Relaxed structures from a DFT study of an O vacancy near the interface of amorphous Al2O3 on amorphous InGaZn4O7

They can include metastable forms and reference structures, such as a clean host or a free molecule. Learned potentials proposed many of the starting structures, and made any amorphous part.

A reaction's end (Al52Ga11H2In11O154Zn44), relaxed in r2SCAN:
274
Lattice="11 0 0 0 11 0 0 0 25.5228" pbc="T T T"
O 8.618 7.747 0.184
Al 10.743 4.584 0.341
Zn 0.899 1.473 0.422
Zn 5.076 8.729 0.44
Ga 6.656 0.523 0.545
In 7.634 5.832 0.581
Zn 10.618 7.814 0.551
O 7.059 9.752 0.585
O 3.237 9.082 0.779
Zn 3.647 3.672 0.959
O 2.871 1.619 1.275
Zn 8.661 2.297 1.428
O 5.996 7.201 1.355
O 3.021 5.504 1.458
O 10.497 1.603 1.842
O 7.8 4.018 1.998
O 6.949 1.371 2.138
O 10.871 4.511 2.123
In 7.73 8.443 2.143
O 0.786 7.616 2.185
In 5.756 3.358 2.425
Zn 4.469 6.55 2.393
Zn 1.367 5.783 2.536
O 8.627 6.586 2.536
Zn 2.318 8.873 2.507
Zn 10.64 10.923 2.794
Ga 2.888 0.957 2.986
O 9.497 9.374 3.001
O 1.58 10.621 3.091
Zn 0.34 2.862 3.2
O 4.842 5.09 3.57
Zn 10.494 7.748 3.644
O 3.77 7.989 3.585
O 4.382 0.208 3.702
In 8.899 4.869 3.665
O 6.912 9.6 3.66
O 2.184 2.504 3.822
Zn 6.343 0.695 3.859
O 5.681 2.592 4.414
O 1.91 5.535 4.449
Zn 5.238 8.988 4.444
Ga 8.622 10.034 4.635
O 10.177 3.436 4.712
In 3.385 3.957 4.731
O 10.259 0.204 4.802
O 9.921 6.363 5.049
O 0.915 8.413 4.951
Zn 5.682 5.882 5.065
Zn 2.608 7.366 5.062
Zn 1.035 10.367 5.136
O 7.555 5.102 5.342
O 7.652 0.444 5.389
Zn 4.274 0.636 5.611
O 6.388 7.504 5.682
In 0.351 4.9 5.756
Zn 9.42 1.577 5.942
O 8.945 8.699 5.861
Ga 8.156 6.919 5.966
O 2.432 0.291 6.137
In 6.479 3.307 6.231
O 4.627 4.633 6.222
O 4.964 9.837 6.167
O 1.812 3.628 6.649
In 10.77 8.03 6.703
O 3.306 7.739 6.828
Zn 6.573 10.841 6.901
O 5.372 1.508 7.011
Zn 1.52 1.693 6.979
O 8.224 2.499 7.168
Zn 5.361 8.234 7.294
Zn 2.883 9.652 7.341
O 0.594 6.204 7.451
O 10.727 1.512 7.598
O 0.862 9.505 7.583
O 8.78 6.945 7.784
Zn 4.7 5.119 8.086
Zn 2.38 6.841 8.227
O 6.285 4.063 8.278
O 6.707 9.623 8.4
Zn 9.74 2.908 8.547
Ga 1.981 3.863 8.508
Zn 4.245 1.216 8.55
O 5.608 6.785 8.563
Zn 0.091 10.891 8.649
Zn 7.033 2.36 8.801
O 2.579 2.152 8.884
Zn 7.322 5.667 8.885
O 3.869 10.33 8.913
Zn 10.262 5.761 8.951
O 3.101 5.144 9.165
In 8.318 8.565 9.172
O 0.404 4.021 9.41
O 8.815 4.506 9.352
O 9.534 10.172 9.675
O 5.71 1.409 9.919
O 2.429 7.721 9.887
O 8.596 2.066 10.081
Zn 5.685 10.266 10.074
O 1.178 0.006 10.282
O 10.473 7.163 10.268
O 7.54 7.112 10.444
Zn 5.524 7.312 10.409
In 2.853 9.636 10.665
Ga 8.585 0.393 10.816
In 2.176 1.73 10.969
Ga 8.448 3.706 11.101
Ga 1.115 7.278 11.058
Zn 3.479 5.132 11.216
O 6.627 3.92 11.347
O 4.776 8.876 11.258
O 7.213 10.336 11.301
Ga 5.439 2.49 11.371
Zn 0.425 4.421 11.362
Zn 10.8 9.998 11.402
O 3.742 3.211 11.546
Zn 9.013 6.961 11.722
O 3.521 0.341 11.788
O 9.628 4.961 11.839
O 4.951 6.153 11.945
O 1.21 8.832 12.037
O 0.744 2.683 12.147
O 1.717 5.779 12.054
O 9.779 0.427 12.2
O 9.41 8.655 12.645
Zn 6.487 5.324 12.758
O 8.479 2.666 12.877
Zn 4.739 7.856 12.971
Zn 7.747 9.578 12.997
O 5.67 1.622 13.103
Ga 10.204 2 13.113
Al 4.148 0.543 13.392
O 8.015 6.232 13.608
Zn 0.024 8.588 13.675
Zn 9.684 5.294 13.786
O 3.017 7.541 13.861
Zn 4.323 3.278 13.985
Al 2.016 6.079 13.992
Ga 7.129 2.429 14.092
Zn 1.596 2.697 14.12
O 6.34 8.302 14.104
O 2.746 4.439 14.206
O 0.235 6.679 14.22
O 3.222 1.673 14.273
O 6.196 4.074 14.311
O 4.24 9.992 14.305
O 0.225 1.266 14.401
O 10.562 3.748 14.37
O 7.217 10.613 14.586
O 1.249 9.633 14.806
Al 2.867 8.937 14.909
Al 7.586 7.312 14.958
Al 5.788 9.748 15.236
Al 0.379 0.003 15.522
O 7.801 1.875 15.743
O 9.045 7.84 15.828
Al 8.136 0.169 15.948
O 9.73 10.428 15.933
Al 5.907 4.754 16.03
O 4.391 5.713 15.966
O 1.857 6.02 15.967
Al 0.216 6.709 16.042
O 4.598 3.243 16.133
Al 10.779 3.776 16.088
Al 2.997 4.434 16.099
O 1.517 3.254 16.237
O 6.919 6.337 16.261
O 5.338 0.149 16.532
O 10.109 5.424 16.569
O 3.203 8.449 16.562
O 6.332 8.872 16.686
Al 9.748 8.97 16.942
O 0.927 0.505 17.035
O 7.377 4.119 16.968
O 0.349 8.201 17.039
Al 4.831 1.766 17.074
O 9.866 2.846 17.197
Al 3.517 6.518 17.345
Al 1.633 1.973 17.492
Al 7.97 2.512 17.503
Al 8.497 5.395 17.459
O 7.75 10.971 17.694
Al 6.449 7.465 17.798
Al 1.935 8.691 17.798
O 3.29 1.498 17.928
O 3.101 4.744 17.873
Al 6.083 10.231 17.958
O 6.163 2.294 18.193
O 5.04 6.566 18.403
O 7.802 6.602 18.599
O 2.412 7.208 18.565
O 9.471 9.358 18.655
O 1.103 2.921 18.888
O 2.188 10.045 18.862
O 8.808 1.863 19.047
Al 10.196 3.056 19.044
O 9.138 4.537 19.022
O 6.059 8.81 19.084
Al 8.957 0.098 19.215
O 5.069 0.084 19.316
Al 3.307 0.338 19.293
Al 2.525 4.176 19.394
Al 5.69 3.05 19.692
O 3.902 3.071 20.021
O 1.171 5.259 20.023
Al 5.199 5.936 20.04
Al 9.986 8.371 20.021
O 6.439 4.647 20.074
Al 8.189 5.567 20.103
O 10.68 0.225 20.25
O 0.715 8.383 20.154
Al 2.048 6.957 20.272
Al 1.17 10.119 20.458
O 7.754 10.844 20.523
O 3.571 5.604 20.556
O 9.413 6.811 20.556
Al 5.09 8.628 20.553
Al 6.101 0.328 20.827
O 2.471 0.366 20.882
O 10.51 3.033 20.888
O 3.36 8.321 20.897
O 5.817 2.03 21.138
O 5.886 7.121 21.202
Al 0.658 4.277 21.352
O 9.359 9.08 21.523
Al 10.751 1.434 21.627
O 5.357 9.957 21.657
Al 4.133 2.643 21.813
O 2.332 3.733 21.998
O 8.135 5.426 22.07
O 1.844 6.698 22.061
Al 9.008 7.354 22.197
Al 8.422 10.454 22.173
Al 3.348 5.357 22.423
O 0.885 10.056 22.42
O 9.285 1.04 22.5
O 4.868 4.176 22.488
Al 2.255 0.325 22.746
Al 2.994 8.073 22.67
O 1.057 1.76 22.82
O 10.839 4.853 22.823
O 3.909 1.197 22.916
Al 6.559 4.521 22.884
O 6.87 0.282 23.004
O 7.817 3.279 23.141
O 4.212 6.833 23.137
O 7.633 7.842 23.108
Al 5.947 7.245 23.165
Al 9.154 4.494 23.269
O 10.433 7.512 23.253
O 3.35 9.738 23.389
Al 5.117 10.485 23.386
Al 7.974 1.582 23.543
Al 10.648 9.302 23.524
Al 0.813 6.386 23.566
Al 1.771 3.344 23.785
O 2.251 5.146 23.93
O 8.986 9.906 23.858
O 5.784 8.85 24.137
O 6.464 5.737 24.162
O 2.014 7.805 24.214
H 5.46 3.122 24.536
Al 7.737 8.881 24.599
O 2.074 0.32 24.742
O 3.263 2.944 24.696
H 6.141 3.03 24.829
Al 2.153 9.479 24.943
O 9.15 4.693 25.042
O 5.056 0.361 25.115
Al 3.543 1.274 25.112
O 0.562 3.217 25.123
O 0.344 9.431 25.182
O 8.004 1.519 25.269
O 0.403 6.124 25.367
Zn 2.592 6.405 25.414

A reaction's end (Al52Ga11H2In11O154Zn44), relaxed in r2SCAN:
274
Lattice="11 0 0 0 11 0 0 0 25.5228" pbc="T T T"
Al 3.642 1.396 0.043
Zn 3.185 4.457 0.126
O 8.563 7.761 0.151
Zn 0.531 1.343 0.283
Al 10.724 4.577 0.343
Zn 5.063 8.676 0.442
Ga 6.635 0.515 0.55
Zn 2.184 7.131 0.482
Zn 10.501 7.905 0.501
In 7.584 5.816 0.571
O 7.02 9.749 0.61
O 3.181 8.94 0.793
O 5.994 7.191 1.374
Zn 8.575 2.335 1.475
O 2.987 5.696 1.457
O 3.964 1.95 1.688
O 10.373 1.563 1.826
O 7.564 4.015 1.943
O 10.882 4.463 2.111
O 0.87 7.629 2.079
O 6.864 1.361 2.166
In 7.739 8.408 2.154
Zn 4.518 6.51 2.445
O 8.702 6.542 2.467
In 5.651 3.143 2.59
Zn 1.323 5.711 2.643
Zn 2.37 8.956 2.702
Zn 10.713 10.906 2.838
O 1.666 10.738 2.932
O 9.532 9.345 2.979
Ga 3.039 0.992 3.066
Zn 0.301 2.784 3.192
O 4.778 4.878 3.448
In 8.852 4.806 3.621
Zn 10.503 7.694 3.566
O 3.788 7.917 3.624
O 6.953 9.528 3.693
O 2.147 2.472 3.789
O 4.408 10.98 3.758
Zn 6.351 0.505 3.857
O 1.872 5.511 4.503
Zn 5.228 8.967 4.49
O 5.424 2.414 4.559
Ga 8.675 10.003 4.648
O 10.135 3.373 4.695
O 10.297 0.17 4.807
In 3.293 3.886 4.837
O 0.946 8.426 4.83
Zn 5.673 5.794 4.949
O 9.889 6.351 5.02
Zn 2.601 7.312 5.104
O 7.512 5.024 5.28
Zn 1.02 10.368 5.332
O 7.679 0.423 5.37
Zn 4.388 0.693 5.643
O 6.362 7.428 5.619
In 0.278 4.84 5.795
Zn 9.441 1.614 5.897
Ga 8.139 6.885 5.945
O 8.934 8.684 5.907
O 2.529 0.347 6.126
O 4.639 4.661 6.19
O 5.008 9.828 6.225
In 6.471 3.28 6.253
In 10.8 8 6.617
O 1.841 3.619 6.662
O 3.311 7.743 6.836
Zn 6.653 10.809 6.933
Zn 1.554 1.677 7.027
O 5.484 1.474 7.133
O 8.235 2.49 7.158
Zn 5.409 8.193 7.286
Zn 2.998 9.677 7.306
O 0.59 6.217 7.446
O 0.867 9.595 7.379
O 10.743 1.506 7.585
O 8.721 6.856 7.766
Zn 4.703 5.124 8.064
Zn 2.388 6.831 8.227
O 6.269 4.038 8.292
O 6.754 9.584 8.424
Zn 9.729 2.892 8.529
Ga 1.996 3.866 8.529
Zn 4.259 1.204 8.595
O 5.605 6.773 8.573
Zn 0.091 10.862 8.617
Zn 7.01 2.309 8.789
O 2.601 2.156 8.916
Zn 7.321 5.635 8.874
Zn 10.255 5.741 8.935
O 3.89 10.32 8.939
O 3.118 5.148 9.181
In 8.37 8.502 9.153
O 0.415 4.022 9.417
O 8.819 4.479 9.361
O 9.556 10.14 9.673
O 2.375 7.748 9.863
O 5.71 1.381 9.971
O 8.591 2.039 10.07
Zn 5.713 10.231 10.076
O 1.188 10.985 10.248
O 10.443 7.16 10.254
Zn 5.542 7.299 10.418
O 7.542 7.089 10.452
In 2.864 9.625 10.677
Ga 8.592 0.367 10.803
In 2.163 1.713 10.98
Ga 1.089 7.273 11.048
Ga 8.448 3.683 11.092
Zn 3.481 5.122 11.221
O 4.777 8.858 11.271
O 7.218 10.334 11.325
Ga 5.445 2.478 11.396
O 6.631 3.904 11.366
Zn 0.422 4.409 11.363
Zn 10.816 9.993 11.383
O 3.749 3.203 11.609
Zn 9.002 6.948 11.733
O 3.474 0.324 11.837
O 9.623 4.944 11.844
O 4.95 6.141 11.958
O 1.199 8.819 12.046
O 1.708 5.782 12.051
O 9.792 0.408 12.189
O 0.742 2.672 12.166
O 9.4 8.631 12.675
Zn 6.493 5.315 12.758
O 8.473 2.638 12.882
Zn 4.74 7.841 12.979
Zn 7.753 9.577 13.008
O 5.656 1.609 13.136
Ga 10.197 1.975 13.115
Al 4.13 0.542 13.426
O 8.011 6.217 13.625
Zn 0.024 8.589 13.678
Zn 9.679 5.276 13.781
Zn 4.302 3.289 13.945
O 3.01 7.537 13.863
Al 2.001 6.08 13.984
Ga 7.122 2.423 14.098
Zn 1.584 2.684 14.131
O 6.333 8.293 14.127
O 2.725 4.443 14.213
O 0.224 6.67 14.225
O 3.217 1.675 14.322
O 6.191 4.068 14.318
O 4.234 9.986 14.332
O 0.21 1.249 14.418
O 10.542 3.731 14.385
O 7.218 10.603 14.606
O 1.244 9.62 14.843
Al 2.866 8.924 14.917
Al 7.588 7.303 14.965
Al 5.789 9.737 15.245
Al 0.371 10.996 15.548
O 7.798 1.872 15.756
O 9.044 7.821 15.854
Al 8.132 0.166 15.965
Al 5.896 4.753 16.029
O 4.384 5.719 15.968
O 1.847 6.03 15.98
Al 0.197 6.704 16.042
O 9.722 10.417 15.968
O 4.591 3.261 16.135
Al 10.759 3.772 16.098
Al 2.987 4.441 16.093
O 1.5 3.265 16.244
O 6.912 6.337 16.274
O 5.327 0.147 16.547
O 10.1 5.417 16.584
O 3.205 8.418 16.568
O 6.34 8.88 16.709
O 7.374 4.126 16.988
Al 9.737 8.956 16.968
O 0.903 0.525 17.061
Al 4.825 1.778 17.052
O 0.336 8.182 17.065
O 9.856 2.846 17.225
Al 3.508 6.513 17.346
Al 1.617 1.994 17.494
Al 7.965 2.513 17.505
Al 8.487 5.41 17.462
O 7.737 10.984 17.717
Al 6.429 7.463 17.805
Al 1.931 8.652 17.79
O 3.282 1.518 17.91
O 3.083 4.749 17.874
Al 6.069 10.237 17.973
O 6.156 2.303 18.177
O 5.037 6.539 18.407
O 7.792 6.615 18.607
O 2.436 7.209 18.603
O 9.449 9.361 18.682
O 2.19 10.019 18.826
O 1.095 2.94 18.898
O 8.784 1.879 19.08
Al 10.185 3.061 19.068
O 9.143 4.556 19.056
O 5.991 8.81 19.096
Al 8.93 0.109 19.225
Al 3.305 0.326 19.223
O 5.062 0.104 19.331
Al 2.498 4.187 19.39
Al 5.709 3.086 19.662
O 3.923 3.133 20.01
O 1.156 5.283 20.034
O 6.437 4.684 20.125
Al 8.181 5.599 20.107
Al 5.173 5.957 20.057
Al 9.974 8.402 20.059
O 10.657 0.224 20.239
O 0.702 8.375 20.153
Al 2.038 6.966 20.309
Al 1.155 10.116 20.399
O 7.735 10.816 20.544
O 3.55 5.64 20.6
O 9.365 6.865 20.584
Al 5.033 8.661 20.579
O 2.419 0.41 20.769
Al 6.086 0.356 20.856
O 10.542 3.014 20.926
O 3.295 8.38 20.965
O 5.868 2.085 21.106
O 5.837 7.153 21.217
Al 0.639 4.317 21.367
Al 10.755 1.398 21.641
O 9.435 9.122 21.605
O 5.301 9.991 21.681
Al 4.183 2.683 21.772
O 2.285 3.72 22.003
O 8.149 5.458 22.098
O 1.828 6.674 22.12
Al 8.988 7.35 22.245
Al 8.396 10.469 22.198
O 0.912 10.076 22.358
O 9.277 1.064 22.524
O 4.843 4.197 22.536
Al 3.32 5.393 22.465
Al 2.349 0.327 22.562
O 3.942 1.199 22.737
Al 2.93 8.122 22.737
Al 6.552 4.584 22.84
O 1.087 1.641 22.897
O 10.835 4.849 22.86
O 6.843 0.331 22.982
O 7.585 7.918 23.072
O 7.766 3.311 23.163
O 4.165 6.894 23.162
Al 5.896 7.305 23.159
Al 9.143 4.497 23.291
O 10.417 7.503 23.297
Al 10.623 9.32 23.433
Al 5.066 10.601 23.395
O 3.242 9.886 23.47
Al 7.944 1.615 23.554
Al 1.724 3.228 23.73
Al 0.846 6.395 23.655
O 8.953 9.938 23.877
O 2.264 5.089 24.004
O 6.429 5.79 24.126
O 5.726 8.912 24.136
O 1.922 7.905 24.231
Al 7.689 8.921 24.596
O 3.212 2.849 24.708
H 5.467 3.255 24.88
Al 2.114 9.639 25.014
O 5.05 0.439 25.086
O 0.525 3.188 25.097
O 9.134 4.685 25.054
O 0.293 9.576 25.12
H 6.131 3.201 25.218
O 7.968 1.532 25.283
O 2.175 0.426 25.401
O 0.363 6.15 25.408

A reaction's end (Al52Ga11H2In11O154Zn44), relaxed in r2SCAN:
274
Lattice="11 0 0 0 11 0 0 0 25.5228" pbc="T T T"
Al 3.637 1.349 0.028
Zn 3.507 4.433 0.138
Zn 0.541 1.338 0.238
O 8.555 7.744 0.203
Al 10.701 4.586 0.349
Zn 2.223 7.036 0.418
Zn 10.512 7.908 0.447
Zn 5.079 8.692 0.394
Ga 6.655 0.536 0.482
In 7.587 5.824 0.62
O 7.009 9.752 0.587
O 3.189 8.889 0.794
H 5.077 4.285 0.893
Zn 8.581 2.353 1.428
O 5.996 7.202 1.423
O 2.923 5.671 1.502
O 3.926 1.847 1.699
O 10.399 1.595 1.849
O 7.694 4.049 2.023
O 6.825 1.435 2.088
O 10.814 4.5 2.143
O 0.823 7.651 2.09
In 7.709 8.464 2.141
In 5.604 3.255 2.394
Zn 4.457 6.531 2.415
Zn 1.288 5.749 2.617
O 8.713 6.646 2.606
Zn 2.329 8.937 2.636
Zn 10.69 10.933 2.827
O 9.493 9.41 2.971
O 1.642 10.717 3.026
Ga 3.02 0.979 3.065
Zn 0.31 2.816 3.179
O 4.76 4.951 3.487
Zn 10.427 7.712 3.534
O 3.756 7.948 3.628
In 8.885 4.85 3.65
O 6.906 9.6 3.67
O 4.385 0.017 3.832
Zn 6.308 0.638 3.819
O 2.143 2.477 3.81
O 5.516 2.514 4.41
O 1.856 5.513 4.489
Zn 5.203 9.008 4.46
Ga 8.62 10.037 4.619
O 10.151 3.401 4.705
O 10.264 0.194 4.813
In 3.312 3.913 4.773
O 0.877 8.403 4.841
Zn 5.657 5.805 4.96
O 9.897 6.334 5.088
Zn 2.562 7.341 5.079
O 7.512 5.045 5.289
Zn 0.989 10.344 5.268
O 7.643 0.459 5.36
O 6.336 7.431 5.624
Zn 4.309 0.606 5.691
In 0.298 4.851 5.791
O 8.897 8.68 5.833
Zn 9.415 1.592 5.925
Ga 8.108 6.893 5.942
O 2.451 0.295 6.159
In 6.446 3.27 6.202
O 4.608 4.632 6.191
O 5.003 9.797 6.235
In 10.734 7.976 6.616
O 1.802 3.613 6.656
O 3.257 7.739 6.829
Zn 6.624 10.814 6.911
Zn 1.522 1.67 7.031
O 5.409 1.49 7.059
O 8.207 2.501 7.148
Zn 5.363 8.19 7.282
O 0.794 9.55 7.41
Zn 2.887 9.641 7.362
O 0.565 6.197 7.453
O 10.711 1.508 7.596
O 8.729 6.915 7.761
Zn 4.687 5.115 8.062
O 6.268 4.056 8.247
Zn 2.354 6.82 8.227
O 6.743 9.618 8.422
Zn 9.715 2.893 8.546
Ga 1.976 3.859 8.523
Zn 4.245 1.206 8.584
O 5.588 6.776 8.563
Zn 0.067 10.858 8.626
Zn 7.005 2.354 8.79
O 2.571 2.142 8.877
Zn 7.308 5.65 8.87
O 3.857 10.323 8.928
Zn 10.241 5.751 8.96
O 3.096 5.148 9.157
In 8.339 8.532 9.181
O 0.395 4.019 9.411
O 8.8 4.491 9.35
O 9.533 10.16 9.677
O 5.702 1.4 9.939
O 2.357 7.753 9.853
O 8.57 2.057 10.068
Zn 5.695 10.245 10.076
O 1.173 10.987 10.247
O 10.43 7.172 10.261
O 7.528 7.09 10.443
Zn 5.522 7.295 10.416
In 2.849 9.625 10.686
Ga 8.575 0.387 10.814
In 2.152 1.713 10.97
Ga 8.428 3.694 11.104
Ga 1.078 7.282 11.054
Zn 3.464 5.119 11.24
O 6.607 3.918 11.347
O 4.768 8.861 11.258
O 7.206 10.338 11.318
Ga 5.418 2.488 11.386
Zn 0.412 4.413 11.368
Zn 10.795 10.002 11.402
O 3.713 3.195 11.504
Zn 8.984 6.96 11.748
O 3.485 0.329 11.816
O 9.612 4.951 11.838
O 1.698 5.785 12.04
O 4.938 6.148 11.954
O 1.197 8.831 12.041
O 9.785 0.44 12.181
O 0.735 2.679 12.153
O 9.404 8.666 12.645
Zn 6.474 5.317 12.77
O 8.46 2.651 12.872
Zn 4.738 7.854 12.988
Zn 7.741 9.585 13.014
O 5.646 1.629 13.119
Ga 10.192 2.001 13.127
Al 4.13 0.538 13.414
O 8.008 6.24 13.604
Zn 0.015 8.599 13.684
Zn 9.669 5.282 13.788
O 3.006 7.538 13.861
Al 1.995 6.079 14
Ga 7.121 2.429 14.105
Zn 1.589 2.69 14.129
Zn 4.324 3.269 14.052
O 6.346 8.321 14.105
O 2.738 4.438 14.199
O 0.206 6.68 14.2
O 3.211 1.669 14.3
O 6.196 4.079 14.326
O 4.234 9.985 14.328
O 0.222 1.246 14.399
O 10.528 3.726 14.379
O 7.215 10.634 14.597
O 1.246 9.623 14.832
Al 2.865 8.919 14.932
Al 7.583 7.314 14.968
Al 5.793 9.759 15.252
Al 0.375 0.001 15.543
O 7.806 1.888 15.753
O 9.064 7.822 15.833
O 1.806 6.008 15.944
O 9.722 10.419 15.944
Al 8.136 0.18 15.965
Al 5.903 4.777 16.049
O 4.359 5.712 15.986
Al 0.172 6.718 16.028
O 4.602 3.257 16.146
Al 10.764 3.77 16.099
Al 2.961 4.461 16.11
O 1.503 3.258 16.233
O 6.846 6.368 16.235
O 5.34 0.155 16.544
O 10.104 5.413 16.571
O 3.199 8.411 16.579
O 6.368 8.891 16.7
O 7.398 4.146 16.977
Al 9.743 8.966 16.964
O 0.909 0.529 17.052
Al 4.845 1.783 17.084
O 0.341 8.188 17.061
O 9.86 2.853 17.23
Al 3.54 6.507 17.399
Al 1.628 1.994 17.501
Al 7.968 2.525 17.519
Al 8.549 5.365 17.526
O 7.747 0.007 17.715
Al 6.446 7.454 17.801
Al 1.932 8.649 17.817
O 3.291 1.518 17.911
O 3.067 4.751 17.888
Al 6.09 10.237 17.974
O 6.172 2.318 18.195
O 5.048 6.549 18.432
O 7.803 6.593 18.572
O 2.436 7.2 18.618
O 9.486 9.417 18.666
O 2.217 10.031 18.832
O 1.106 2.939 18.897
O 8.795 1.894 19.089
Al 10.21 3.059 19.091
O 9.19 4.562 19.078
O 6.019 8.812 19.091
Al 8.95 0.132 19.234
Al 3.329 0.338 19.235
O 5.085 0.111 19.313
Al 2.517 4.188 19.428
Al 5.738 3.089 19.705
O 3.928 3.104 20.031
O 6.476 4.674 20.047
O 1.165 5.274 20.071
Al 8.216 5.605 20.149
Al 5.22 5.922 20.08
Al 10.015 8.483 20.058
O 10.684 0.232 20.247
O 0.744 8.401 20.163
Al 2.062 6.951 20.332
Al 1.19 10.136 20.415
O 9.372 6.966 20.463
O 3.583 5.596 20.607
Al 5.082 8.629 20.59
O 7.758 10.816 20.552
Al 6.101 0.346 20.84
O 2.454 0.422 20.788
O 10.565 2.998 20.938
O 3.345 8.336 20.98
O 5.858 2.055 21.131
O 5.89 7.133 21.212
Al 0.636 4.307 21.41
O 9.481 9.146 21.638
Al 10.777 1.394 21.671
O 5.331 9.985 21.67
Al 4.163 2.635 21.792
O 2.267 3.714 22.041
O 8.414 5.532 22.024
O 1.873 6.635 22.14
Al 9.046 7.277 22.194
Al 8.406 10.472 22.22
O 0.932 10.09 22.362
O 9.297 1.044 22.538
Al 3.329 5.335 22.49
Al 2.356 0.318 22.592
O 4.759 4.114 22.634
O 3.952 1.159 22.78
Al 3.006 8.065 22.753
O 1.092 1.634 22.943
O 6.865 0.319 23.023
O 10.884 4.783 22.952
Al 5.985 7.131 23.132
O 7.655 7.783 23.116
O 7.79 3.317 23.176
O 4.228 6.816 23.169
Al 9.089 4.545 23.286
O 10.471 7.478 23.262
Al 10.614 9.297 23.379
Al 5.087 10.567 23.389
O 3.269 9.84 23.474
Al 7.978 1.623 23.568
Al 6.183 4.019 23.676
Al 0.868 6.358 23.661
Al 1.699 3.267 23.794
O 8.947 9.892 23.886
O 2.321 5.086 24.085
O 5.774 8.831 24.101
O 1.964 7.868 24.23
O 6.441 5.668 24.264
Al 7.686 8.866 24.575
O 3.12 2.795 24.772
H 5.886 2.878 24.768
Al 2.12 9.588 24.997
O 5.031 0.336 25.11
O 0.466 3.175 25.142
O 9.108 4.717 25.085
O 0.297 9.534 25.084
O 8.112 1.442 25.292
O 2.164 0.358 25.433
O 0.36 6.152 25.424
